Relaxed structures: P-6m2 NbN(10-10) on Pnma SrZrO3(101)

8 cells of NbN(10-10) on 1 of SrZrO3(101), with [1-21-3] along [010]; the film is strained by +1.0% and −1.6% in the plane and +0.3% along its normal. The learned potential PET-MAD placed the film on the substrate, for up to three pairs of terminations. DFT then relaxed up to 6 Å on each side of the interface, with the rest of the substrate held and the rest of the film rigid, and the same atoms of each slab alone.

The interface (40 N, 40 Nb, 60 O, 20 Sr and 20 Zr atoms), relaxed in r2SCAN+rVV10:
180
Lattice="8.203 0 0 0 8.208 0 0 0 44.8" pbc="T T F"
O 0.373 7.87 6.647
O 3.73 7.867 6.647
Sr 2.051 1.557 6.717
O 4.453 4.135 6.672
O 7.848 4.135 6.672
Sr 2.055 6.104 6.744
Sr 6.156 2.248 6.845
Sr 6.151 6.005 6.89
O 6.153 0.186 8.262
O 0.395 1.924 8.462
O 3.704 1.923 8.461
O 2.05 4.441 8.517
Zr 0.016 3.983 8.675
Zr 4.086 3.981 8.675
Zr 4.129 8.081 8.656
Zr 8.176 8.08 8.656
O 6.152 3.54 8.94
O 4.501 6.032 8.928
O 7.802 6.033 8.928
O 2.051 7.771 9.005
Sr 2.05 1.841 10.614
Sr 2.051 5.9 10.693
O 4.419 0.168 10.754
O 7.887 0.168 10.754
O 0.321 3.709 10.772
O 3.78 3.709 10.772
Sr 6.152 2.035 10.921
Sr 6.152 6.192 10.874
O 6.152 4.231 12.431
O 0.313 6.062 12.497
O 3.789 6.062 12.497
O 2.051 0.279 12.582
Zr 0 4.011 12.805
Zr 4.102 4.011 12.805
Zr 0 8.115 12.805
Zr 4.102 8.115 12.805
O 6.152 7.742 13.028
O 4.414 1.96 13.114
O 7.89 1.96 13.114
O 2.051 3.791 13.179
Sr 2.051 5.977 14.707
Sr 2.051 1.823 14.757
O 4.414 4.335 14.856
O 7.89 4.335 14.856
O 0.313 7.822 14.858
O 3.789 7.822 14.858
Sr 6.152 2.126 14.957
Sr 6.152 6.18 15.008
O 6.152 0.158 16.535
O 0.313 1.989 16.601
O 3.789 1.989 16.601
O 2.051 4.414 16.686
Zr 0 4.042 16.909
Zr 4.102 4.042 16.909
Zr 0 8.146 16.909
Zr 4.102 8.146 16.909
O 6.152 3.67 17.132
O 4.414 6.095 17.218
O 7.89 6.095 17.218
O 2.051 7.926 17.283
Sr 2.051 1.904 18.811
Sr 2.051 5.958 18.861
O 4.414 0.262 18.96
O 7.89 0.262 18.96
O 0.313 3.749 18.962
O 3.789 3.749 18.962
Sr 6.152 2.107 19.112
Sr 6.152 6.261 19.061
O 6.152 4.293 20.639
O 0.31 6.126 20.692
O 3.792 6.126 20.688
O 2.051 0.355 20.766
Zr 4.103 4.071 21.005
Zr 8.201 4.071 21.004
Zr 0.011 8.182 21.006
Zr 4.091 8.181 21.006
O 4.411 2.025 21.329
O 7.894 2.025 21.324
O 6.153 7.821 21.259
O 2.051 3.857 21.401
Sr 2.047 6 22.941
O 7.851 4.441 23.044
O 4.451 4.453 23.044
Sr 2.046 1.934 23.05
O 0.379 7.864 23.053
O 3.724 7.855 23.054
Sr 6.158 2.156 23.201
Sr 6.159 6.22 23.224
O 6.152 0.037 24.713
O 0.043 2.05 24.707
O 4.058 2.05 24.694
O 2.051 4.134 24.652
Zr 0.013 0.005 25.045
Zr 4.092 0.011 25.038
Zr 0.029 4.098 25.043
Zr 4.071 4.092 25.036
O 6.15 4.045 25.422
O 8.173 6.158 25.436
O 2.053 0.033 25.52
O 4.129 6.158 25.455
N 4.156 0.059 27.263
N 8.16 0.051 27.269
N 6.152 2.014 27.331
N 2.054 2.102 27.334
N 4.054 4.048 27.26
N 0.039 4.054 27.265
N 2.048 6.107 27.329
N 6.155 6.195 27.333
Nb 2.051 0.013 27.744
Nb 4.103 6.157 27.704
Nb 6.154 4.089 27.753
Nb 8.201 6.156 27.759
Nb 6.156 0.004 27.939
Nb 4.102 2.053 27.941
Nb 2.049 4.103 27.95
Nb 0.002 2.052 27.951
N 3.085 1.018 29.645
N 5.122 3.091 29.643
N 7.183 5.124 29.614
N 1.023 7.19 29.614
N 7.188 1.024 29.672
N 1.017 3.083 29.674
N 3.081 5.118 29.659
N 5.126 7.198 29.657
Nb 1.035 1.014 30.482
Nb 5.126 1.027 30.5
Nb 3.08 3.08 30.501
Nb 7.171 3.092 30.482
Nb 1.019 5.142 30.481
Nb 5.128 5.136 30.462
Nb 3.078 7.181 30.461
Nb 7.187 7.173 30.48
N 0.002 0.002 32.192
N 4.104 0.002 32.192
N 2.053 2.054 32.192
N 6.154 2.054 32.192
N 0.002 4.106 32.192
N 4.104 4.106 32.192
N 2.053 6.158 32.192
N 6.154 6.158 32.192
Nb 2.051 0.003 33.048
Nb 6.152 0.003 33.048
Nb 0 2.055 33.048
Nb 4.101 2.055 33.048
Nb 2.051 4.107 33.048
Nb 6.152 4.107 33.048
Nb 0 6.159 33.048
Nb 4.101 6.159 33.048
N 3.074 1.03 34.751
N 7.175 1.03 34.751
N 1.023 3.082 34.751
N 5.124 3.082 34.751
N 3.074 5.134 34.751
N 7.175 5.134 34.751
N 1.023 7.186 34.751
N 5.124 7.186 34.751
Nb 1.023 1.03 35.618
Nb 5.125 1.03 35.618
Nb 3.074 3.082 35.618
Nb 7.176 3.082 35.618
Nb 1.023 5.134 35.618
Nb 5.125 5.134 35.618
Nb 3.074 7.186 35.618
Nb 7.176 7.186 35.618
N 0 0.004 37.298
N 4.102 0.004 37.298
N 2.051 2.056 37.298
N 6.152 2.056 37.298
N 0 4.108 37.298
N 4.102 4.108 37.298
N 2.051 6.16 37.298
N 6.152 6.16 37.298
Nb 2.053 0.008 38.157
Nb 6.154 0.008 38.157
Nb 0.002 2.06 38.157
Nb 4.104 2.06 38.157
Nb 2.053 4.112 38.157
Nb 6.154 4.112 38.157
Nb 0.002 6.164 38.157
Nb 4.104 6.164 38.157

The strained slab of P-6m2 NbN(10-10) alone (40 N and 40 Nb atoms), relaxed in r2SCAN+rVV10:
80
Lattice="8.203 0 0 0 8.208 0 0 0 24" pbc="T T F"
N 0.002 0.013 6.573
N 4.103 0.013 6.573
N 2.052 2.065 6.573
N 6.154 2.065 6.573
N 0.002 4.117 6.573
N 4.103 4.117 6.573
N 2.053 6.169 6.573
N 6.154 6.169 6.573
Nb 2.052 0.013 7.164
Nb 6.154 0.013 7.164
Nb 0.002 2.065 7.164
Nb 4.103 2.065 7.164
Nb 2.052 4.117 7.164
Nb 6.154 4.117 7.164
Nb 0.002 6.169 7.164
Nb 4.103 6.169 7.164
N 3.077 1.039 8.931
N 7.179 1.039 8.931
N 1.027 3.091 8.93
N 5.128 3.091 8.93
N 3.077 5.143 8.93
N 7.179 5.143 8.93
N 1.027 7.195 8.93
N 5.128 7.195 8.93
Nb 1.027 1.039 9.775
Nb 5.128 1.039 9.776
Nb 3.078 3.091 9.776
Nb 7.179 3.091 9.776
Nb 1.027 5.143 9.776
Nb 5.128 5.143 9.776
Nb 3.077 7.195 9.776
Nb 7.179 7.195 9.776
N 0.002 0.013 11.49
N 4.103 0.013 11.49
N 2.052 2.065 11.49
N 6.154 2.065 11.49
N 0.002 4.117 11.49
N 4.103 4.117 11.49
N 2.052 6.169 11.49
N 6.154 6.169 11.49
Nb 2.05 0.014 12.347
Nb 6.151 0.014 12.347
Nb 4.101 2.066 12.347
Nb 8.202 2.066 12.347
Nb 2.05 4.118 12.347
Nb 6.151 4.118 12.347
Nb 4.101 6.17 12.347
Nb 8.202 6.17 12.347
N 3.073 1.042 14.05
N 7.174 1.042 14.05
N 1.022 3.094 14.05
N 5.124 3.094 14.05
N 3.073 5.146 14.05
N 7.174 5.146 14.05
N 1.022 7.198 14.05
N 5.124 7.198 14.05
Nb 1.022 1.042 14.917
Nb 5.124 1.042 14.917
Nb 3.073 3.094 14.917
Nb 7.175 3.094 14.917
Nb 1.022 5.146 14.917
Nb 5.124 5.146 14.917
Nb 3.073 7.198 14.917
Nb 7.175 7.198 14.917
N -0.001 0.015 16.597
N 4.101 0.015 16.597
N 2.05 2.067 16.597
N 6.152 2.067 16.597
N -0.001 4.119 16.597
N 4.101 4.119 16.597
N 2.05 6.171 16.597
N 6.152 6.171 16.597
Nb 2.052 0.02 17.455
Nb 6.154 0.02 17.455
Nb 0.001 2.072 17.455
Nb 4.103 2.072 17.455
Nb 2.052 4.124 17.455
Nb 6.154 4.124 17.455
Nb 0.001 6.176 17.455
Nb 4.103 6.176 17.455

The interface (40 N, 40 Nb, 60 O, 20 Sr and 20 Zr atoms), relaxed in r2SCAN+rVV10:
180
Lattice="8.203 0 0 0 8.208 0 0 0 46.08" pbc="T T F"
O 6.154 3.922 6.986
O 0.106 6.015 7.135
O 4.003 6.015 7.136
O 2.052 0.025 7.187
Zr 4.168 3.995 7.38
Zr 8.138 3.996 7.381
Zr 0.025 8.034 7.412
Zr 4.075 8.034 7.411
O 4.171 1.909 7.643
O 8.139 1.91 7.646
O 2.054 3.882 7.577
O 6.154 8.02 7.635
Sr 2.05 1.871 9.139
Sr 2.05 5.934 9.112
Sr 6.152 1.986 9.267
O 4.437 4.248 9.334
O 7.872 4.251 9.334
Sr 6.151 6.165 9.408
O 0.28 7.743 9.36
O 3.824 7.745 9.359
O 6.153 0.105 11.005
O 0.333 1.929 11.097
O 3.768 1.929 11.096
O 2.051 4.365 11.139
Zr 4.108 3.972 11.4
Zr 8.196 3.973 11.4
Zr 4.102 8.098 11.408
Zr 8.201 8.098 11.407
O 6.152 3.607 11.611
O 4.414 6.033 11.697
O 7.89 6.033 11.697
O 2.051 7.864 11.762
Sr 2.051 1.842 13.29
Sr 2.051 5.896 13.34
O 4.414 0.2 13.439
O 7.89 0.2 13.439
O 0.313 3.687 13.441
O 3.789 3.687 13.441
Sr 6.152 6.199 13.54
Sr 6.152 2.045 13.591
O 6.152 4.231 15.118
O 0.313 6.062 15.184
O 3.789 6.062 15.184
O 2.051 0.279 15.27
Zr 0 4.011 15.492
Zr 4.102 4.011 15.492
Zr 0 8.115 15.492
Zr 4.102 8.115 15.492
O 6.152 7.742 15.715
O 4.414 1.96 15.801
O 7.89 1.96 15.801
O 2.051 3.791 15.866
Sr 2.051 1.823 17.444
Sr 2.051 5.977 17.394
O 4.414 4.335 17.543
O 7.89 4.335 17.543
O 0.313 7.822 17.545
O 3.789 7.822 17.545
Sr 6.152 2.126 17.644
Sr 6.152 6.18 17.695
O 6.152 0.158 19.222
O 0.313 1.989 19.288
O 3.789 1.989 19.288
O 2.051 4.414 19.373
Zr 0 4.042 19.596
Zr 4.102 4.042 19.596
Zr 0 8.146 19.596
Zr 4.102 8.146 19.596
O 6.152 3.67 19.819
O 4.414 6.095 19.905
O 7.89 6.095 19.905
O 2.051 7.926 19.97
Sr 2.05 1.924 21.527
Sr 2.049 5.944 21.545
O 0.312 3.754 21.619
O 3.787 3.754 21.618
O 4.399 0.24 21.673
O 7.907 0.24 21.674
Sr 6.153 6.262 21.726
Sr 6.153 2.118 21.803
O 6.151 4.36 23.348
O 0.372 6.148 23.455
O 3.727 6.149 23.453
O 2.051 0.414 23.613
Zr 0.005 4.077 23.697
Zr 4.093 4.077 23.694
Zr 4.116 8.185 23.708
Zr 8.189 8.185 23.71
O 6.153 7.718 23.908
O 4.481 2.012 23.959
O 7.82 2.011 23.961
O 2.05 3.768 23.977
Sr 2.048 1.991 25.641
O 4.321 4.316 25.662
O 7.98 4.314 25.664
Sr 2.053 5.751 25.721
Sr 6.15 5.992 25.735
Sr 6.146 2.493 25.819
O 0.192 8.02 25.873
O 3.922 8.021 25.87
Nb 0.025 8.116 27.796
Nb 4.088 8.121 27.792
N 6.159 8.126 27.941
N 4.101 1.988 28.097
N 8.201 1.987 28.1
N 2.055 4.046 28.14
N 2.058 8.147 28.065
N 6.157 4.032 28.197
N 0.015 6.09 28.166
N 4.112 6.094 28.167
Nb 0.003 4.037 28.795
Nb 4.107 4.039 28.795
Nb 2.045 1.944 28.948
Nb 6.149 1.921 28.955
Nb 2.063 6.144 28.972
Nb 6.165 6.139 28.966
N 3.079 2.986 30.578
N 7.182 2.981 30.587
N 1.034 5.079 30.594
N 5.134 5.08 30.597
N 1.117 1.024 30.667
N 5.215 1.016 30.663
N 2.996 7.046 30.684
N 7.097 7.048 30.674
Nb 3.099 0.945 31.454
Nb 7.203 0.943 31.451
Nb 1.04 3.003 31.455
Nb 5.143 3 31.455
Nb 3.073 5.061 31.461
Nb 7.173 5.062 31.459
Nb 1.011 7.12 31.459
Nb 5.111 7.122 31.457
N 0.005 1.98 33.164
N 4.107 1.98 33.164
N 2.056 4.032 33.164
N 6.158 4.032 33.164
N 0.005 6.084 33.164
N 4.107 6.084 33.164
N 2.056 8.136 33.164
N 6.158 8.136 33.164
Nb 2.054 1.981 34.021
Nb 6.155 1.981 34.021
Nb 0.003 4.032 34.021
Nb 4.105 4.032 34.021
Nb 2.054 6.085 34.021
Nb 6.155 6.085 34.021
Nb 0.003 8.136 34.021
Nb 4.105 8.136 34.021
N 1.026 0.956 35.724
N 5.128 0.956 35.724
N 3.077 3.008 35.724
N 7.178 3.008 35.724
N 1.026 5.06 35.724
N 5.128 5.06 35.724
N 3.077 7.112 35.724
N 7.178 7.112 35.724
Nb 3.077 0.956 36.591
Nb 7.179 0.956 36.591
Nb 1.026 3.008 36.591
Nb 5.128 3.008 36.591
Nb 3.077 5.06 36.591
Nb 7.179 5.06 36.591
Nb 1.026 7.112 36.591
Nb 5.128 7.112 36.591
N 0.003 1.982 38.271
N 4.105 1.982 38.271
N 2.054 4.034 38.271
N 6.155 4.034 38.271
N 0.003 6.086 38.271
N 4.105 6.086 38.271
N 2.054 8.138 38.271
N 6.155 8.138 38.271
Nb 2.056 1.986 39.129
Nb 6.158 1.986 39.129
Nb 0.005 4.038 39.129
Nb 4.107 4.038 39.129
Nb 2.056 6.09 39.129
Nb 6.158 6.09 39.129
Nb 0.005 8.142 39.129
Nb 4.107 8.142 39.129
